Relaxed structures: Fm-3m LuS(100) on Fm-3m NaCl(100)

5 cells of LuS(100) on 5 of NaCl(100), with [03-1] along [01-3]; the film is strained by +4.0% and +4.0% in the plane and −0.9% along its normal. The learned potential PET-MAD placed the film on the substrate, for up to three pairs of terminations. DFT then relaxed up to 6 Å on each side of the interface, with the rest of the substrate held and the rest of the film rigid, and the same atoms of each slab alone.

The interface (35 Cl, 25 Lu, 35 Na and 25 S atoms), relaxed in r2SCAN+rVV10:
120
Lattice="3.9255 7.8509 0 -7.8509 3.9255 0 0 0 44.8" pbc="T T F"
Cl -1.96 1.96 6.953
Cl -5.885 5.886 6.953
Cl -1.96 5.886 6.953
Cl 1.966 5.886 6.953
Cl -1.96 9.811 6.953
Na -7.848 3.925 7.059
Na -3.922 3.925 7.059
Na 0.003 3.924 7.059
Na -3.922 7.85 7.059
Na 0.003 7.85 7.059
Na -1.952 1.968 9.767
Cl -7.848 3.925 9.798
Cl -3.923 3.925 9.798
Cl 0.002 3.925 9.798
Na -5.877 5.893 9.767
Na -1.952 5.893 9.767
Na 1.974 5.893 9.767
Cl -3.923 7.85 9.798
Cl 0.003 7.85 9.798
Na -1.952 9.819 9.767
Na 0 0 12.565
Cl -1.963 1.963 12.565
Na -3.926 3.925 12.565
Na 0 3.925 12.565
Cl -5.888 5.888 12.565
Cl -1.963 5.888 12.565
Cl 1.963 5.888 12.565
Na -3.925 7.851 12.565
Na 0 7.851 12.565
Cl -1.963 9.814 12.565
Cl 0 0 15.341
Na -1.963 1.963 15.341
Cl -3.926 3.925 15.341
Cl 0 3.925 15.341
Na -5.888 5.888 15.341
Na -1.963 5.888 15.341
Na 1.963 5.888 15.341
Cl -3.925 7.851 15.341
Cl 0 7.851 15.341
Na -1.963 9.814 15.341
Na 0 0 18.117
Cl -1.963 1.963 18.117
Na -3.926 3.925 18.117
Na 0 3.925 18.117
Cl -5.888 5.888 18.117
Cl -1.963 5.888 18.117
Cl 1.963 5.888 18.117
Na -3.925 7.851 18.117
Na 0 7.851 18.117
Cl -1.963 9.814 18.117
Na -1.964 1.96 20.932
Cl 0.01 3.884 20.909
Na -5.882 5.918 20.918
Na -1.936 5.873 20.893
Na 1.934 5.896 20.897
Cl -3.927 7.848 20.924
Cl -0.009 7.883 20.908
Na -1.968 9.775 20.921
Cl -7.794 3.922 20.961
Cl -3.985 3.922 20.959
Cl -1.92 5.873 23.577
Cl 1.917 5.889 23.587
Cl -1.966 1.96 23.686
Na -3.936 3.97 23.705
Na -3.924 7.846 23.713
Na -3.917 11.719 23.702
Na -0.039 3.904 23.791
Na 0.039 7.855 23.792
Cl -5.824 6.004 24.13
Cl -2.017 9.68 24.119
S -0.374 3.138 26.892
S -2.738 6.25 26.926
S 0.424 8.583 26.889
S -5.059 9.396 26.924
S -5.861 3.899 26.966
Lu -5.495 6.613 27.11
Lu -2.306 9.036 27.111
Lu -3.094 3.483 27.245
Lu 0.029 5.861 27.216
Lu 3.147 8.235 27.248
Lu -0.358 3.121 29.632
Lu -5.861 3.897 29.646
Lu -2.716 6.268 29.621
Lu 0.41 8.6 29.631
Lu -5.082 9.379 29.622
S 0.026 5.86 29.745
S -5.465 6.641 29.706
S -2.333 9.005 29.706
S -3.113 3.509 29.76
S 3.166 8.212 29.762
S -0.367 3.112 32.347
Lu -3.114 3.504 32.347
S -5.862 3.897 32.347
Lu 0.026 5.86 32.347
S -2.722 6.252 32.347
Lu -5.47 6.645 32.347
Lu 3.166 8.215 32.347
S 0.418 8.607 32.347
Lu -2.329 9 32.347
S -5.077 9.393 32.347
Lu -0.364 3.115 35.024
S -3.113 3.508 34.97
Lu -5.86 3.9 35.024
S 0.028 5.863 34.97
Lu -2.72 6.255 35.024
S -5.468 6.649 34.97
S 3.168 8.219 34.97
Lu 0.421 8.61 35.024
S -2.328 9.004 34.97
Lu -5.075 9.396 35.024
Lu -3.109 3.505 37.514
Lu 0.032 5.861 37.514
Lu -5.464 6.646 37.514
Lu 3.172 8.216 37.514
Lu -2.324 9.001 37.514
S -0.36 3.115 37.79
S -5.856 3.9 37.79
S -2.715 6.255 37.79
S 0.425 8.611 37.79
S -5.071 9.396 37.79

The strained slab of Fm-3m LuS(100) alone (25 Lu and 25 S atoms), relaxed in r2SCAN+rVV10:
50
Lattice="3.9255 7.8509 0 -7.8509 3.9255 0 0 0 24" pbc="T T F"
S -0.363 3.109 6.529
S -5.859 3.895 6.529
S -2.718 6.25 6.529
S 0.422 8.605 6.529
S -5.074 9.39 6.529
Lu -3.111 3.502 6.874
Lu 0.03 5.857 6.874
Lu -5.466 6.642 6.874
Lu 3.17 8.212 6.874
Lu -2.326 8.998 6.874
Lu -0.364 3.11 9.27
Lu -5.86 3.895 9.27
Lu -2.719 6.25 9.27
Lu 0.421 8.605 9.27
Lu -5.075 9.391 9.27
S -3.112 3.502 9.403
S 0.028 5.858 9.403
S -5.467 6.643 9.403
S 3.169 8.213 9.403
S -2.327 8.998 9.403
S -0.365 3.109 12.001
Lu -3.113 3.502 12.001
S -5.86 3.894 12.001
Lu 0.028 5.857 12.001
S -2.72 6.25 12.001
Lu -5.468 6.642 12.001
Lu 3.168 8.212 12.001
S 0.42 8.605 12.001
Lu -2.328 8.997 12.001
S -5.075 9.39 12.001
S -3.111 3.506 14.623
S 0.029 5.861 14.623
S -5.466 6.646 14.623
S 3.17 8.216 14.623
S -2.326 9.001 14.623
Lu -0.363 3.112 14.678
Lu -5.858 3.897 14.678
Lu -2.718 6.253 14.678
Lu 0.423 8.608 14.678
Lu -5.073 9.393 14.678
Lu -3.107 3.503 17.167
Lu 0.033 5.858 17.167
Lu -5.462 6.643 17.167
Lu 3.174 8.213 17.167
Lu -2.322 8.998 17.167
S -0.358 3.112 17.443
S -5.854 3.897 17.443
S -2.714 6.253 17.443
S 0.427 8.608 17.443
S -5.069 9.393 17.443
